Relaxed structures: P4/mmm TaRu(101) on I4/mcm CuAl2(101)

5 cells of TaRu(101) on 3 of CuAl2(101), with [12-1] along [10-1]; the film is strained by +4.5% and −4.6% in the plane and +0.3% along its normal. The learned potential PET-MAD placed the film on the substrate, for up to three pairs of terminations. DFT then relaxed up to 6 Å on each side of the interface, with the rest of the substrate held and the rest of the film rigid, and the same atoms of each slab alone.

The interface (42 Al, 21 Cu, 30 Ru and 30 Ta atoms), relaxed in r2SCAN+rVV10:
123
Lattice="6.0455 4.721 0 -8.5528 4.721 0 0 0 38.4" pbc="T T F"
Al -2.728 3.752 6.707
Al 2.138 3.752 6.707
Al -1.549 8.473 6.707
Cu -6.78 6.087 6.902
Cu -1.914 6.087 6.902
Cu 2.953 6.087 6.902
Al -0.638 1.976 7.279
Al -4.325 6.697 7.279
Al 0.541 6.697 7.279
Al -5.58 4.458 8.467
Al -0.714 4.458 8.467
Al 4.152 4.459 8.467
Cu -8.038 5.085 8.823
Cu -3.172 5.085 8.823
Cu 1.694 5.085 8.823
Al -3.165 2.562 9.181
Al 1.701 2.562 9.181
Al -1.986 7.283 9.181
Al -0.789 1.953 10.334
Al -4.475 6.674 10.334
Al 0.391 6.674 10.334
Cu -4.398 4.157 10.697
Cu 0.468 4.157 10.697
Cu -3.219 8.878 10.697
Al -6.827 4.833 11.021
Al -1.961 4.833 11.021
Al 2.905 4.833 11.021
Al -3.171 2.533 12.207
Al 1.695 2.533 12.207
Al -1.992 7.254 12.207
Cu -5.604 3.223 12.546
Cu -0.738 3.224 12.546
Cu 4.128 3.224 12.546
Al -0.658 0.696 12.886
Al -4.345 5.417 12.886
Al 0.521 5.417 12.886
Al 2.873 4.872 14.008
Al -6.843 4.821 14.12
Al -1.973 4.829 14.113
Cu -1.914 2.318 14.423
Cu 2.93 2.322 14.356
Cu -0.728 7.041 14.442
Al 0.507 3.024 14.736
Al -4.338 2.999 14.753
Al -3.137 7.774 14.751
Al -4.357 5.481 15.798
Al 0.571 5.395 15.923
Al -0.613 0.731 15.989
Cu 1.75 1.442 16.267
Cu -1.903 6.095 16.326
Cu 2.948 6.062 16.279
Al 3.148 3.629 16.438
Al -1.86 3.536 16.691
Al -0.4 8.252 16.746
Al -4.158 2.688 18.045
Cu -3.44 5.037 18.002
Cu 1.843 4.824 18.249
Cu -7.823 5.007 18.155
Al 0.271 2.718 18.275
Al -5.555 6.514 18.347
Al -2.688 7.383 18.322
Al -0.505 5.599 18.361
Al 4.184 5.596 18.436
Ta -5.701 4.003 20.034
Ta -2.541 4.133 20.268
Ru -4.041 6.29 20.29
Ru 1.554 1.606 20.36
Ta 3.195 3.98 20.546
Ru -1.157 6.504 20.543
Ru 1.862 6.514 20.475
Ta -2.675 8.921 20.53
Ru -1.244 1.922 20.622
Ta 0.497 4.172 20.604
Ru -4.17 4.144 22.355
Ru -7.043 4.179 22.471
Ta -2.817 6.688 22.623
Ta 0.292 6.71 22.642
Ta 0.414 1.999 22.744
Ta -2.692 2.052 22.678
Ru -1.219 4.337 22.678
Ta -5.482 6.658 22.663
Ru 1.761 4.539 22.879
Ru 4.679 4.523 22.867
Ta -5.577 4.662 24.801
Ta -8.305 4.614 24.938
Ta -2.857 4.595 24.851
Ru -1.129 6.875 24.894
Ru 1.795 6.901 24.919
Ru -1.287 2.232 24.961
Ta 0.159 4.585 24.976
Ta 3.242 4.633 25.021
Ru 1.653 2.413 25.074
Ru -3.991 7.08 25.052
Ta -2.759 2.38 27.195
Ta 0.161 2.38 27.195
Ru -7.035 4.74 27.195
Ru -4.116 4.74 27.195
Ru -1.196 4.74 27.195
Ru 1.724 4.74 27.195
Ru 4.643 4.74 27.195
Ta -5.472 7.101 27.195
Ta -2.553 7.101 27.195
Ta 0.367 7.101 27.195
Ta 0.039 0.5 29.475
Ru -4.189 2.911 29.534
Ru -1.269 2.911 29.534
Ru 1.651 2.911 29.534
Ta -5.594 5.221 29.475
Ta -2.675 5.221 29.475
Ta 0.245 5.221 29.475
Ta 3.164 5.221 29.475
Ru -3.983 7.632 29.534
Ru -1.063 7.632 29.534
Ru -7.044 5.26 31.545
Ru -4.125 5.26 31.545
Ru -1.205 5.26 31.545
Ru 1.715 5.26 31.545
Ru 4.634 5.26 31.545
Ta -2.758 2.881 31.729
Ta 0.161 2.881 31.729
Ta 3.081 2.881 31.729
Ta -2.552 7.602 31.729
Ta 0.368 7.602 31.729

The strained slab of P4/mmm TaRu(101) alone (30 Ru and 30 Ta atoms), relaxed in r2SCAN+rVV10:
60
Lattice="6.0455 4.721 0 -8.5528 4.721 0 0 0 25.6" pbc="T T F"
Ta -5.66 4.677 7.14
Ta -2.738 4.677 7.14
Ta 0.178 4.676 7.139
Ta 3.094 4.676 7.139
Ta -2.538 9.397 7.14
Ru -1.391 2.321 7.326
Ru 1.528 2.319 7.327
Ru -4.104 7.042 7.327
Ru -1.184 7.045 7.326
Ru 1.735 7.045 7.326
Ta -2.851 2.3 9.376
Ta 0.069 2.299 9.376
Ru -7.135 4.658 9.415
Ru -4.215 4.658 9.415
Ru -1.296 4.658 9.416
Ru 1.624 4.657 9.416
Ru 4.543 4.657 9.415
Ta -5.564 7.021 9.377
Ta -2.644 7.021 9.376
Ta 0.275 7.021 9.376
Ru -1.393 2.294 11.611
Ru 1.526 2.294 11.611
Ru -4.107 7.015 11.611
Ru -1.187 7.015 11.611
Ru 1.733 7.015 11.611
Ta -5.659 4.67 11.699
Ta -2.739 4.67 11.699
Ta 0.18 4.67 11.699
Ta 3.1 4.67 11.699
Ta -2.533 9.391 11.699
Ta -2.861 2.506 13.902
Ta 0.059 2.506 13.902
Ta 2.979 2.506 13.902
Ru -7.137 4.866 13.902
Ru -4.217 4.866 13.902
Ru -1.298 4.866 13.902
Ru 1.622 4.866 13.902
Ru 4.541 4.866 13.902
Ta -2.655 7.227 13.902
Ta 0.265 7.227 13.902
Ta -0.063 0.626 16.183
Ru -4.29 3.037 16.242
Ru -1.371 3.037 16.242
Ru 1.549 3.037 16.242
Ta -5.696 5.347 16.183
Ta -2.776 5.347 16.183
Ta 0.143 5.347 16.183
Ta 3.063 5.347 16.183
Ru -4.084 7.758 16.242
Ru -1.164 7.758 16.242
Ru -7.146 5.386 18.253
Ru -4.226 5.386 18.253
Ru -1.307 5.386 18.253
Ru 1.613 5.386 18.253
Ru 4.532 5.386 18.253
Ta -2.86 3.007 18.436
Ta 0.06 3.007 18.436
Ta 2.979 3.007 18.436
Ta -2.654 7.728 18.436
Ta 0.266 7.728 18.436
